Relaxed structures: R-3m RbTbS2(0001) on P63/mmc MoTe2(0001)

6 cells of RbTbS2(0001) on 8 of MoTe2(0001), with [1-100] along [11-20]; the film is strained by +0.8% and +0.8% in the plane and −0.4% along its normal. The learned potential PET-MAD placed the film on the substrate, for up to three pairs of terminations. DFT then relaxed up to 6 Å on each side of the interface, with the rest of the substrate held and the rest of the film rigid, and the same atoms of each slab alone.

The interface (32 Mo, 18 Rb, 36 S, 18 Tb and 64 Te atoms), relaxed in r2SCAN+rVV10:
168
Lattice="7.0916 0 0 0 12.2831 0 0 0 64" pbc="T T F"
Te 1.768 1.024 6.808
Te 5.314 1.024 6.808
Te 3.541 4.094 6.808
Te 7.087 4.094 6.808
Te 1.768 7.165 6.808
Te 5.314 7.165 6.808
Te 3.541 10.236 6.808
Te 7.087 10.236 6.808
Mo 3.539 2.048 8.598
Mo 7.085 2.048 8.598
Mo 1.766 5.119 8.598
Mo 5.312 5.119 8.598
Mo 3.539 8.19 8.598
Mo 7.085 8.19 8.598
Mo 1.766 11.26 8.598
Mo 5.312 11.26 8.598
Te 1.767 1.024 10.392
Te 5.313 1.024 10.392
Te 3.54 4.094 10.392
Te 7.086 4.094 10.392
Te 1.767 7.165 10.392
Te 5.313 7.165 10.392
Te 3.54 10.236 10.392
Te 7.086 10.236 10.392
Te 0 2.047 13.87
Te 3.546 2.047 13.87
Te 1.773 5.118 13.87
Te 5.319 5.118 13.87
Te 0 8.189 13.87
Te 3.546 8.189 13.87
Te 1.773 11.259 13.87
Te 5.319 11.259 13.87
Mo 1.773 1.024 15.665
Mo 5.319 1.024 15.665
Mo 0 4.094 15.665
Mo 3.546 4.094 15.665
Mo 1.773 7.165 15.665
Mo 5.319 7.165 15.665
Mo 0 10.236 15.665
Mo 3.546 10.236 15.665
Te 0 2.047 17.46
Te 3.546 2.047 17.46
Te 1.773 5.118 17.46
Te 5.319 5.118 17.46
Te 0 8.189 17.46
Te 3.546 8.189 17.46
Te 1.773 11.259 17.46
Te 5.319 11.259 17.46
Te 1.773 1.024 20.989
Te 5.319 1.024 20.989
Te 0 4.094 20.989
Te 3.546 4.094 20.989
Te 1.773 7.165 20.989
Te 5.319 7.165 20.989
Te 0 10.236 20.989
Te 3.546 10.236 20.989
Mo 0 2.047 22.785
Mo 3.546 2.047 22.785
Mo 1.773 5.118 22.785
Mo 5.319 5.118 22.785
Mo 0 8.189 22.785
Mo 3.546 8.189 22.785
Mo 1.773 11.259 22.785
Mo 5.319 11.259 22.785
Te 1.773 1.024 24.58
Te 5.319 1.024 24.58
Te 0 4.094 24.58
Te 3.546 4.094 24.58
Te 1.773 7.165 24.58
Te 5.319 7.165 24.58
Te 0 10.236 24.58
Te 3.546 10.236 24.58
Te 5.331 11.256 28.047
Te 0.002 2.051 28.059
Te 3.562 2.054 28.051
Te 1.785 5.117 28.077
Te 5.328 5.121 28.065
Te 0.008 8.18 28.072
Te 3.558 8.178 28.066
Te 1.79 11.256 28.063
Mo 1.791 1.041 29.842
Mo 5.319 1.011 29.852
Mo 3.571 4.088 29.865
Mo 7.089 4.096 29.861
Mo 1.788 7.171 29.869
Mo 5.323 7.158 29.872
Mo 3.579 10.225 29.853
Mo 7.09 10.238 29.851
Te 0.002 2.036 31.626
Te 3.558 2.041 31.65
Te 1.785 5.107 31.639
Te 0.008 8.198 31.647
Te 1.794 11.268 31.599
Te 5.33 5.115 31.668
Te 3.557 8.192 31.664
Te 5.332 11.258 31.656
Rb 1.35 2.727 35.097
Rb 1.321 6.825 35.092
Rb 1.233 10.882 35.158
S 2.479 0.664 37.182
S 6.065 2.714 37.192
S 2.489 4.77 37.176
S 6.062 6.816 37.199
S 2.479 8.857 37.192
S 6.04 10.902 37.233
Tb 3.706 2.717 38.602
Tb 0.119 4.763 38.646
Tb 3.705 6.81 38.609
Tb 3.692 10.905 38.623
Tb 0.113 0.674 38.66
Tb 0.112 8.852 38.669
S 4.843 0.676 40.114
S 1.336 2.72 40.114
S 4.851 4.761 40.106
S 1.334 6.805 40.12
S 4.843 8.854 40.12
S 1.326 10.907 40.128
Rb 2.498 0.669 42.422
Rb 6.043 2.716 42.422
Rb 2.498 4.763 42.422
Rb 6.043 6.811 42.422
Rb 2.498 8.858 42.422
Rb 6.043 10.905 42.422
S 0.133 0.669 44.745
S 3.679 2.716 44.745
S 0.133 4.763 44.745
S 3.679 6.811 44.745
S 0.133 8.858 44.745
S 3.679 10.905 44.745
Tb 4.862 0.669 46.213
Tb 1.316 2.716 46.213
Tb 4.862 4.763 46.213
Tb 1.316 6.811 46.213
Tb 4.862 8.858 46.213
Tb 1.316 10.905 46.213
S 2.497 0.668 47.68
S 6.043 2.716 47.68
S 2.497 4.763 47.68
S 6.043 6.81 47.68
S 2.497 8.857 47.68
S 6.043 10.904 47.68
Rb 0.134 0.669 50.003
Rb 3.68 2.716 50.003
Rb 0.134 4.763 50.003
Rb 3.68 6.811 50.003
Rb 0.134 8.858 50.003
Rb 3.68 10.905 50.003
S 4.877 0.669 52.303
S 1.295 2.716 52.303
S 4.877 4.763 52.303
S 1.295 6.81 52.303
S 4.877 8.858 52.303
S 1.295 10.905 52.303
Tb 2.516 0.666 53.745
Tb 2.516 4.76 53.745
Tb 2.516 8.855 53.745
Tb 6.019 2.711 53.792
Tb 6.019 6.805 53.792
Tb 6.019 10.899 53.792
S 0.146 0.667 55.229
S 3.669 2.716 55.203
S 0.146 4.761 55.229
S 3.669 6.81 55.203
S 0.146 8.856 55.229
S 3.669 10.904 55.203
Rb 1.336 2.712 57.261
Rb 1.336 6.807 57.261
Rb 1.336 10.901 57.261

The strained slab of R-3m RbTbS2(0001) alone (18 Rb, 36 S and 18 Tb atoms), relaxed in r2SCAN+rVV10:
72
Lattice="7.0916 0 0 0 12.2831 0 0 0 35.84" pbc="T T F"
Rb 1.292 2.716 6.897
Rb 1.292 6.811 6.897
Rb 1.292 10.905 6.897
S 2.489 0.669 8.87
S 6.053 2.717 8.899
S 2.489 4.764 8.87
S 6.053 6.811 8.899
S 2.489 8.858 8.87
S 6.053 10.905 8.899
Tb 3.707 2.716 10.327
Tb 3.707 6.811 10.327
Tb 3.707 10.905 10.327
Tb 0.113 0.669 10.373
Tb 0.113 4.764 10.373
Tb 0.113 8.858 10.373
S 4.846 0.669 11.814
S 1.337 2.717 11.816
S 4.846 4.764 11.814
S 1.337 6.811 11.816
S 4.846 8.858 11.814
S 1.337 10.906 11.816
Rb 2.501 0.67 14.13
Rb 6.047 2.717 14.13
Rb 2.501 4.764 14.13
Rb 6.047 6.811 14.13
Rb 2.501 8.858 14.13
Rb 6.047 10.906 14.13
S 0.137 0.67 16.453
S 3.682 2.717 16.453
S 0.137 4.764 16.453
S 3.682 6.811 16.453
S 0.137 8.858 16.453
S 3.682 10.906 16.453
Tb 4.865 0.67 17.92
Tb 1.32 2.717 17.92
Tb 4.865 4.764 17.92
Tb 1.32 6.811 17.92
Tb 4.865 8.859 17.92
Tb 1.32 10.906 17.92
S 2.501 0.669 19.387
S 6.047 2.716 19.387
S 2.501 4.763 19.387
S 6.047 6.811 19.387
S 2.501 8.858 19.387
S 6.047 10.905 19.387
Rb 0.137 0.67 21.71
Rb 3.683 2.717 21.71
Rb 0.137 4.764 21.71
Rb 3.683 6.811 21.71
Rb 0.137 8.858 21.71
Rb 3.683 10.906 21.71
S 4.88 0.67 24.011
S 1.299 2.717 24.011
S 4.88 4.764 24.011
S 1.299 6.811 24.011
S 4.88 8.858 24.011
S 1.299 10.905 24.011
Tb 2.52 0.667 25.453
Tb 6.022 2.712 25.5
Tb 2.52 4.761 25.453
Tb 6.022 6.806 25.5
Tb 2.52 8.855 25.453
Tb 6.022 10.9 25.5
S 0.149 0.668 26.936
S 3.672 2.716 26.911
S 0.149 4.762 26.936
S 3.672 6.811 26.911
S 0.149 8.857 26.936
S 3.672 10.905 26.911
Rb 1.34 2.713 28.969
Rb 1.34 6.807 28.969
Rb 1.34 10.902 28.969
